Relaxed structures: Fm-3m Rh(111) on R-3m B6O(0001)

4 cells of Rh(111) on 1 of B6O(0001), with [1-10] along [11-20]; the film is strained by +0.1% and +0.1% in the plane and +0.1% along its normal. The learned potential PET-MAD placed the film on the substrate, for up to three pairs of terminations. DFT then relaxed up to 6 Å on each side of the interface, with the rest of the substrate held and the rest of the film rigid, and the same atoms of each slab alone.

The interface (B48O8Rh24), relaxed in r2SCAN+rVV10:
80
Lattice="5.3727 0 0 -2.6864 4.6529 0 0 0 40.32" pbc="T T F"
B 1.869 1.081 6.57
B 3.5 1.081 6.569
B 2.687 2.494 6.571
O 0.001 3.103 7.315
B -1.255 2.378 7.523
B 1.258 2.377 7.528
B 0 4.554 7.524
B 1.257 0.728 8.185
B 4.118 0.726 8.182
B 2.686 3.203 8.185
O 0 0.001 8.475
B 2.688 0.533 9.217
B 1.805 2.062 9.217
B 3.569 2.062 9.216
B -0.89 2.588 10.525
B 0.89 2.588 10.525
B 0 4.13 10.525
O 0 0 11.356
B 0 1.472 11.583
B -1.412 3.917 11.583
B 1.412 3.917 11.583
B 2.686 0.079 12.229
B 1.412 2.287 12.229
B 3.961 2.287 12.229
O 2.686 1.551 12.456
B 0 2.074 13.287
B -0.89 3.616 13.287
B 0.89 3.616 13.287
B 0 1.028 14.611
B -1.796 4.139 14.611
B 1.796 4.139 14.611
O 2.686 1.551 15.442
B 1.412 0.815 15.669
B 3.961 0.815 15.669
B 2.686 3.023 15.669
B 0 1.63 16.315
B -1.275 3.838 16.315
B 1.275 3.838 16.315
O 0 3.102 16.542
B 0.889 0.514 17.376
B 4.483 0.514 17.375
B 2.686 3.626 17.376
B 1.815 1.049 18.683
B 3.556 1.049 18.683
B 2.685 2.556 18.683
O -0.001 3.102 19.323
B -1.266 2.372 19.703
B 1.263 2.372 19.703
B -0.001 4.562 19.703
O 5.371 0.001 20.328
B 1.263 0.73 20.44
B 4.107 0.73 20.439
B 2.686 3.194 20.44
B 2.686 0.039 21.441
B 1.377 2.307 21.44
B 3.995 2.307 21.441
Rh -0.001 3.102 22.766
Rh 1.329 0.768 22.867
Rh 4.038 0.77 22.868
Rh 2.685 3.118 22.867
Rh -1.334 2.324 25.116
Rh 1.352 2.321 25.119
Rh -2.681 4.649 25.07
Rh 0.006 4.645 25.116
Rh 0.008 1.545 27.268
Rh 2.695 1.545 27.294
Rh -1.337 3.873 27.268
Rh 1.352 3.872 27.268
Rh 1.355 0.769 29.466
Rh 4.041 0.769 29.466
Rh 0.011 3.095 29.466
Rh 2.698 3.095 29.466
Rh -1.334 2.316 31.631
Rh 1.352 2.316 31.631
Rh -2.677 4.643 31.631
Rh 0.009 4.643 31.631
Rh 0.011 1.541 33.768
Rh 2.697 1.541 33.768
Rh -1.332 3.867 33.768
Rh 1.354 3.867 33.768

The strained slab of Fm-3m Rh(111) alone (Rh24), relaxed in r2SCAN+rVV10:
24
Lattice="5.3727 0 0 -2.6864 4.6529 0 0 0 24" pbc="T T F"
Rh 1.34 0.778 6.598
Rh 4.027 0.778 6.598
Rh -0.003 3.104 6.598
Rh 2.684 3.105 6.598
Rh 2.679 0.003 8.734
Rh 5.366 0.003 8.735
Rh 1.337 2.329 8.735
Rh 4.024 2.328 8.735
Rh -0.007 1.554 10.899
Rh 2.679 1.556 10.898
Rh -1.35 3.88 10.898
Rh 1.334 3.881 10.899
Rh 1.336 0.778 13.1
Rh 4.022 0.778 13.1
Rh -0.007 3.105 13.1
Rh 2.679 3.105 13.1
Rh 1.334 2.326 15.265
Rh 4.02 2.326 15.265
Rh -0.01 4.652 15.265
Rh 2.677 4.652 15.265
Rh -0.008 1.55 17.402
Rh 2.679 1.55 17.402
Rh -1.351 3.877 17.402
Rh 1.336 3.877 17.402
